Relaxed structures from a DFT study of Ni on W's site at the 1/2⟨111⟩ 71° mixed dislocation in W (Im-3m)

They can include metastable forms and reference structures, such as a clean host or a free molecule. Learned potentials proposed many of the starting structures, and made any amorphous part.

The defect in the dipole's cell (NiW608), relaxed in PBEsol with the first 417 atoms held:
609
Lattice="37.532 0 -0.4553 1.2473 31.2353 0.4388 0 0 8.1959" pbc="T T T"
W 36.922 8.81 -0.157
W 33.022 10.916 -0.154
W 36.726 13.341 -0.213
W 25.342 1.913 -0.13
W 33.29 2.059 -0.055
W 29.279 4.149 -0.1
W 21.42 4.219 -0.142
W 37.208 4.397 -0.07
W 25.363 6.362 -0.116
W 33.159 6.452 -0.11
W 17.566 6.561 -0.118
W 29.231 8.595 -0.12
W 21.526 8.669 -0.101
W 25.385 10.83 -0.106
W 17.797 11.057 -0.054
W 37.399 0.061 0.01
W 13.908 8.953 -0.039
W 6.756 9.249 0.12
W 10.371 11.446 0.058
W 6.653 13.708 0.131
W 2.994 11.273 0.212
W 3.523 6.744 0.343
W 3.838 2.419 0.469
W 7.911 0.322 0.568
W 7.907 4.784 0.565
W 15.943 0.062 0.672
W 20.04 2.066 0.737
W 11.978 2.424 0.666
W 35.546 11.012 0.735
W 27.98 1.911 0.811
W 24.043 4.155 0.781
W 31.907 4.207 0.823
W 16.131 4.413 0.751
W 27.957 6.356 0.797
W 20.171 6.474 0.792
W 35.771 6.537 0.798
W 12.288 6.76 0.789
W 24.091 8.611 0.802
W 31.803 8.641 0.783
W 16.423 8.842 0.838
W 27.934 10.818 0.79
W 20.313 10.959 0.836
W 35.968 2.169 0.872
W 12.826 11.303 0.92
W 16.62 13.393 0.892
W 9.076 9.259 1.008
W 9.16 13.718 0.997
W 12.926 15.843 0.955
W 9.161 18.182 1.005
W 5.337 20.39 1.029
W 12.977 20.359 0.983
W 1.452 22.523 1.033
W 9.16 22.655 1.008
W 13.052 24.835 1.013
W 5.264 24.85 1.003
W 1.271 26.945 0.972
W 9.16 27.111 1.008
W 5.193 29.272 0.968
W 13.122 29.267 1.047
W 5.451 11.428 1.072
W 1.678 13.475 1.123
W 5.385 15.907 1.051
W 1.591 18.018 1.079
W 1.912 8.925 1.174
W 2.36 4.516 1.311
W 6.277 6.861 1.318
W 33.258 31.059 1.315
W 2.561 0.18 1.399
W 6.558 2.53 1.437
W 37.383 29.07 1.386
W 10.575 0.283 1.526
W 37.806 20.226 1.523
W 37.581 24.701 1.46
W 14.682 2.297 1.61
W 10.719 4.663 1.593
W 34.229 13.221 1.635
W 37.92 15.684 1.569
W 22.698 1.971 1.667
W 30.627 1.967 1.747
W 26.66 4.128 1.707
W 18.784 4.309 1.671
W 34.549 4.293 1.742
W 22.768 6.404 1.702
W 30.556 6.389 1.712
W 14.949 6.658 1.708
W 26.66 8.584 1.707
W 18.968 8.748 1.732
W 34.368 8.715 1.682
W 30.483 10.849 1.685
W 22.843 10.88 1.731
W 11.452 9.096 1.848
W 15.3 11.17 1.795
W 19.111 13.28 1.779
W 15.421 15.735 1.838
W 7.911 11.514 1.931
W 11.654 13.638 1.864
W 7.902 15.95 1.929
W 11.69 18.141 1.892
W 15.507 20.279 1.878
W 7.886 20.421 1.924
W 4.017 22.598 1.932
W 11.729 22.629 1.912
W 15.649 24.765 1.923
W 7.863 24.883 1.917
W 3.912 27.032 1.891
W 11.777 27.084 1.933
W 7.839 29.327 1.903
W 4.376 9.074 2.019
W 4.16 13.613 1.998
W 4.102 18.114 1.963
W 15.78 29.173 1.978
W 19.877 31.177 2.043
W 0.517 11.131 2.072
W 0.861 6.637 2.158
W 35.952 31.177 2.249
W 5.245 0.282 2.342
W 1.129 2.289 2.257
W 5.096 4.655 2.27
W 9.261 2.533 2.429
W 13.256 0.18 2.469
W 17.369 2.176 2.541
W 9.531 6.867 2.54
W 36.726 13.341 2.519
W 25.342 1.913 2.602
W 29.279 4.149 2.632
W 21.42 4.219 2.59
W 13.451 4.529 2.555
W 25.363 6.362 2.616
W 33.159 6.452 2.622
W 17.566 6.561 2.614
W 29.231 8.595 2.612
W 21.526 8.669 2.631
W 36.922 8.81 2.575
W 25.385 10.83 2.626
W 33.022 10.916 2.578
W 37.399 0.061 2.742
W 33.29 2.059 2.677
W 37.208 4.397 2.662
W 13.908 8.953 2.693
W 17.797 11.057 2.678
W 14.137 13.515 2.74
W 10.371 11.446 2.79
W 10.42 15.925 2.807
W 14.206 18.062 2.78
W 6.628 18.173 2.849
W 10.435 20.409 2.82
W 6.588 22.644 2.835
W 14.294 22.57 2.815
W 2.66 24.786 2.824
W 10.456 24.877 2.831
W 6.541 27.09 2.815
W 2.529 29.18 2.769
W 10.478 29.326 2.844
W 6.756 9.249 2.852
W 2.994 11.273 2.944
W 6.653 13.708 2.863
W 2.88 15.809 2.904
W 2.798 20.323 2.869
W 14.401 27.02 2.856
W 18.451 29.062 2.905
W 3.523 6.744 3.075
W 3.838 2.419 3.201
W 7.911 0.322 3.3
W 7.907 4.784 3.297
W 15.943 0.062 3.404
W 11.978 2.424 3.398
W 27.98 1.911 3.543
W 20.04 2.066 3.469
W 24.043 4.155 3.513
W 16.131 4.413 3.483
W 27.957 6.356 3.529
W 20.171 6.474 3.524
W 35.771 6.537 3.53
W 12.288 6.76 3.521
W 24.091 8.611 3.534
W 31.803 8.641 3.515
W 27.934 10.818 3.522
W 35.546 11.012 3.467
W 35.968 2.169 3.604
W 31.907 4.207 3.555
W 16.423 8.842 3.57
W 20.313 10.959 3.568
W 16.62 13.393 3.624
W 9.076 9.259 3.741
W 12.826 11.303 3.652
W 9.16 13.718 3.729
W 12.926 15.843 3.687
W 9.161 18.182 3.737
W 12.977 20.359 3.715
W 9.16 22.655 3.74
W 13.052 24.835 3.745
W 5.264 24.85 3.735
W 1.271 26.945 3.704
W 9.16 27.111 3.74
W 5.193 29.272 3.7
W 5.451 11.428 3.804
W 5.385 15.907 3.783
W 1.591 18.018 3.811
W 5.337 20.39 3.761
W 1.452 22.523 3.765
W 13.122 29.267 3.779
W 1.912 8.925 3.906
W 1.678 13.475 3.855
W 2.36 4.516 4.043
W 6.277 6.861 4.05
W 33.258 31.059 4.047
W 2.561 0.18 4.131
W 37.383 29.07 4.118
W 6.558 2.53 4.169
W 37.581 24.701 4.192
W 10.576 0.283 4.258
W 14.682 2.297 4.342
W 10.719 4.663 4.325
W 37.92 15.684 4.301
W 37.806 20.226 4.255
W 22.698 1.971 4.399
W 26.66 4.128 4.439
W 18.784 4.309 4.403
W 22.768 6.404 4.434
W 30.556 6.389 4.444
W 14.949 6.658 4.44
W 26.66 8.584 4.439
W 34.368 8.715 4.414
W 30.483 10.849 4.417
W 34.229 13.221 4.367
W 30.627 1.967 4.479
W 34.549 4.293 4.474
W 18.968 8.748 4.464
W 22.843 10.88 4.463
W 15.3 11.17 4.526
W 19.111 13.28 4.511
W 11.452 9.096 4.58
W 11.655 13.638 4.596
W 15.421 15.735 4.57
W 11.69 18.141 4.624
W 15.507 20.279 4.61
W 11.729 22.629 4.644
W 7.863 24.883 4.649
W 3.912 27.032 4.623
W 7.839 29.327 4.635
W 7.911 11.514 4.663
W 4.16 13.613 4.73
W 7.902 15.95 4.661
W 4.102 18.114 4.695
W 7.886 20.421 4.656
W 4.017 22.598 4.664
W 15.649 24.765 4.655
W 11.777 27.084 4.665
W 15.78 29.173 4.71
W 4.376 9.074 4.751
W 0.517 11.131 4.804
W 19.877 31.177 4.775
W 0.861 6.637 4.89
W 1.129 2.289 4.989
W 5.096 4.655 5.002
W 35.952 31.177 4.981
W 5.245 0.282 5.074
W 13.256 0.18 5.201
W 9.261 2.533 5.161
W 25.342 1.913 5.334
W 17.369 2.176 5.273
W 21.42 4.219 5.322
W 13.451 4.529 5.287
W 25.363 6.362 5.348
W 17.566 6.561 5.346
W 9.53 6.866 5.272
W 29.231 8.595 5.344
W 36.922 8.81 5.307
W 33.022 10.916 5.31
W 36.726 13.341 5.251
W 33.29 2.059 5.409
W 29.279 4.149 5.364
W 37.207 4.397 5.394
W 33.159 6.452 5.354
W 21.526 8.669 5.363
W 13.908 8.953 5.425
W 25.385 10.83 5.358
W 17.797 11.057 5.41
W 37.399 0.061 5.474
W 10.371 11.446 5.522
W 14.137 13.515 5.472
W 10.42 15.925 5.539
W 14.206 18.062 5.511
W 14.294 22.57 5.547
W 6.541 27.09 5.547
W 2.529 29.18 5.501
W 6.756 9.249 5.584
W 6.653 13.708 5.595
W 2.88 15.809 5.636
W 6.628 18.173 5.581
W 2.798 20.323 5.601
W 10.435 20.409 5.552
W 6.588 22.644 5.567
W 2.66 24.786 5.556
W 10.456 24.877 5.563
W 14.401 27.02 5.588
W 18.451 29.062 5.637
W 10.478 29.326 5.576
W 2.994 11.273 5.676
W 3.523 6.744 5.807
W 3.838 2.419 5.933
W 7.911 0.322 6.032
W 7.907 4.784 6.029
W 15.943 0.062 6.136
W 11.978 2.424 6.13
W 20.04 2.066 6.201
W 24.043 4.155 6.245
W 16.131 4.413 6.215
W 31.803 8.641 6.246
W 35.546 11.012 6.199
W 27.98 1.911 6.275
W 35.968 2.169 6.336
W 31.907 4.207 6.287
W 27.957 6.356 6.261
W 20.171 6.474 6.256
W 35.771 6.537 6.262
W 12.288 6.76 6.253
W 24.091 8.611 6.266
W 16.423 8.842 6.302
W 27.934 10.818 6.254
W 20.313 10.959 6.3
W 12.826 11.303 6.384
W 16.62 13.393 6.356
W 12.926 15.843 6.419
W 12.977 20.359 6.447
W 1.271 26.945 6.436
W 5.193 29.272 6.432
W 9.076 9.26 6.472
W 5.451 11.428 6.536
W 9.16 13.718 6.46
W 5.385 15.907 6.515
W 1.591 18.018 6.543
W 9.161 18.182 6.469
W 5.337 20.39 6.493
W 1.452 22.523 6.497
W 9.16 22.655 6.472
W 13.052 24.835 6.477
W 5.264 24.85 6.467
W 9.16 27.111 6.472
W 13.122 29.267 6.511
W 1.912 8.925 6.638
W 1.678 13.475 6.587
W 2.36 4.516 6.775
W 6.277 6.861 6.782
W 33.258 31.059 6.779
W 2.561 0.18 6.863
W 6.558 2.53 6.901
W 37.581 24.701 6.924
W 37.383 29.07 6.85
W 10.575 0.283 6.99
W 37.92 15.684 7.033
W 37.806 20.226 6.987
W 22.698 1.971 7.132
W 14.682 2.297 7.074
W 18.784 4.309 7.135
W 10.719 4.663 7.057
W 34.368 8.715 7.146
W 30.483 10.849 7.149
W 34.229 13.221 7.099
W 30.627 1.967 7.211
W 26.66 4.128 7.171
W 34.549 4.293 7.206
W 22.768 6.404 7.166
W 30.556 6.389 7.176
W 14.949 6.658 7.172
W 26.66 8.584 7.171
W 18.968 8.748 7.196
W 22.843 10.88 7.195
W 19.111 13.28 7.243
W 11.452 9.096 7.312
W 15.3 11.17 7.259
W 11.654 13.638 7.328
W 15.421 15.735 7.302
W 15.507 20.279 7.342
W 7.911 11.514 7.395
W 7.902 15.95 7.393
W 4.102 18.114 7.427
W 11.69 18.141 7.356
W 7.886 20.421 7.388
W 4.017 22.598 7.396
W 11.729 22.629 7.376
W 15.649 24.765 7.387
W 7.863 24.883 7.381
W 3.912 27.032 7.355
W 11.777 27.084 7.397
W 15.78 29.173 7.442
W 7.839 29.327 7.367
W 4.376 9.074 7.483
W 0.517 11.131 7.536
W 4.16 13.613 7.462
W 19.877 31.177 7.507
W 0.861 6.637 7.622
W 1.129 2.289 7.721
W 5.096 4.655 7.734
W 35.952 31.177 7.713
W 5.245 0.282 7.806
W 13.256 0.18 7.933
W 9.261 2.532 7.893
W 17.369 2.176 8.005
W 13.451 4.529 8.019
W 9.531 6.866 8.004
W 14.137 13.515 8.204
W 14.206 18.062 8.244
W 2.529 29.18 8.234
W 10.42 15.925 8.271
W 6.628 18.173 8.313
W 2.798 20.323 8.333
W 10.435 20.409 8.284
W 6.588 22.644 8.299
W 14.294 22.57 8.279
W 2.66 24.786 8.288
W 10.456 24.877 8.295
W 14.401 27.02 8.32
W 6.541 27.09 8.279
W 10.478 29.326 8.308
W 2.88 15.809 8.368
W 18.451 29.062 8.369
W 29.192 13.069 -0.137
W 21.614 13.177 -0.067
W 26.45 24.303 0.228
W 22.394 26.692 0.163
W 22.571 31.05 0.248
W 26.567 28.694 0.3
W 30.575 30.959 0.375
W 30.731 26.59 0.459
W 34.693 28.951 0.458
W 35.291 20.115 0.64
W 34.957 24.601 0.556
W 31.717 13.129 0.749
W 35.429 15.559 0.688
W 31.649 17.643 0.712
W 31.371 22.19 0.674
W 24.13 13.097 0.82
W 27.918 15.294 0.782
W 24.163 17.594 0.843
W 27.885 19.744 0.758
W 24.382 22.122 0.811
W 20.398 15.503 0.874
W 16.709 17.96 0.934
W 20.522 20.068 0.913
W 16.855 22.492 0.981
W 20.891 24.577 1.003
W 17.041 26.929 1.042
W 25.135 26.539 1.135
W 21.149 28.934 1.108
W 25.246 30.95 1.194
W 29.267 28.711 1.29
W 29.53 24.383 1.421
W 33.461 26.725 1.407
W 33.875 22.321 1.534
W 34.132 17.775 1.589
W 30.343 19.839 1.631
W 26.718 21.99 1.65
W 26.66 13.059 1.707
W 30.432 15.341 1.66
W 26.66 17.527 1.71
W 22.893 15.394 1.756
W 19.201 17.846 1.819
W 22.99 19.928 1.784
W 19.401 22.397 1.872
W 23.564 24.462 1.928
W 19.7 26.822 1.963
W 23.861 28.792 2.058
W 27.928 26.459 2.172
W 27.909 30.915 2.152
W 36.145 26.841 2.331
W 31.985 28.823 2.251
W 36.42 22.428 2.413
W 32.294 24.495 2.375
W 32.936 15.438 2.539
W 36.622 17.901 2.471
W 32.803 19.984 2.496
W 29.191 13.07 2.595
W 25.398 15.313 2.635
W 29.157 17.548 2.574
W 25.441 19.789 2.646
W 29.012 21.996 2.606
W 21.614 13.177 2.665
W 17.909 15.62 2.722
W 21.684 17.72 2.7
W 21.924 22.281 2.738
W 18.025 20.184 2.766
W 18.263 24.677 2.83
W 22.393 26.693 2.897
W 26.362 24.361 2.965
W 26.567 28.699 3.031
W 22.57 31.05 2.979
W 30.576 30.959 3.107
W 30.728 26.585 3.189
W 34.693 28.951 3.19
W 34.957 24.601 3.287
W 35.429 15.559 3.42
W 31.648 17.642 3.444
W 35.291 20.113 3.371
W 31.402 22.181 3.424
W 31.717 13.13 3.481
W 27.918 15.292 3.513
W 27.891 19.738 3.507
W 24.131 13.098 3.552
W 20.398 15.504 3.606
W 24.166 17.603 3.577
W 20.522 20.07 3.646
W 24.368 22.12 3.567
W 16.709 17.96 3.666
W 16.856 22.492 3.713
W 20.888 24.576 3.737
W 17.041 26.929 3.775
W 21.149 28.933 3.839
W 25.143 26.542 3.885
W 25.248 30.951 3.926
W 29.265 28.708 4.02
W 33.463 26.724 4.138
W 29.55 24.379 4.152
W 34.131 17.774 4.321
W 33.889 22.318 4.266
W 26.659 13.058 4.44
W 30.433 15.341 4.391
W 26.656 17.524 4.443
W 30.344 19.831 4.372
W 26.703 21.961 4.449
W 22.893 15.392 4.487
W 22.992 19.931 4.519
W 19.201 17.847 4.551
W 19.41 22.397 4.604
W 23.567 24.467 4.66
W 19.701 26.823 4.696
W 23.858 28.798 4.791
W 27.932 26.45 4.91
W 27.91 30.914 4.884
W 31.984 28.824 4.981
W 36.423 22.429 5.146
W 32.3 24.497 5.107
W 36.146 26.841 5.063
W 36.622 17.901 5.203
W 32.803 19.981 5.23
W 29.192 13.069 5.327
W 32.937 15.438 5.271
W 29.16 17.538 5.308
W 21.614 13.177 5.397
W 25.399 15.314 5.367
W 21.683 17.721 5.433
W 25.444 19.797 5.401
W 28.99 22.013 5.365
W 17.909 15.62 5.454
W 18.024 20.184 5.497
W 21.935 22.284 5.48
W 18.261 24.677 5.562
W 22.396 26.692 5.632
W 26.402 24.275 5.723
W 22.569 31.052 5.712
W 26.569 28.696 5.764
W 30.575 30.959 5.839
W 30.739 26.594 5.917
W 34.693 28.951 5.922
W 34.958 24.601 6.02
W 35.292 20.113 6.104
W 31.717 13.13 6.214
W 27.917 15.293 6.245
W 35.429 15.558 6.152
W 31.648 17.645 6.179
W 27.891 19.739 6.239
W 31.4 22.183 6.153
W 24.131 13.098 6.285
W 20.398 15.504 6.338
W 24.163 17.597 6.306
W 24.415 22.154 6.315
W 16.709 17.96 6.398
W 20.523 20.07 6.378
W 16.857 22.492 6.445
W 20.889 24.577 6.468
W 17.04 26.928 6.506
W 25.149 26.531 6.611
W 21.149 28.933 6.571
W 25.248 30.95 6.658
W 29.267 28.709 6.753
W 29.583 24.389 6.883
W 33.464 26.725 6.871
W 33.885 22.319 7
W 30.433 15.341 7.123
W 34.132 17.775 7.054
W 30.335 19.844 7.105
Ni 26.69 21.869 7.128
W 26.66 13.059 7.171
W 22.893 15.393 7.22
W 26.656 17.523 7.175
W 22.997 19.936 7.246
W 19.2 17.847 7.282
W 19.404 22.397 7.335
W 23.578 24.455 7.389
W 19.701 26.823 7.428
W 23.858 28.797 7.521
W 27.942 26.453 7.635
W 27.909 30.915 7.617
W 31.985 28.824 7.715
W 32.302 24.498 7.844
W 36.145 26.841 7.795
W 36.621 17.901 7.935
W 36.42 22.428 7.878
W 32.936 15.439 8.003
W 29.16 17.543 8.041
W 32.801 19.985 7.962
W 28.936 22.053 8.037
W 25.401 15.314 8.099
W 25.44 19.796 8.113
W 17.91 15.62 8.186
W 21.684 17.723 8.163
W 18.025 20.184 8.229
W 21.918 22.28 8.205
W 18.261 24.678 8.294
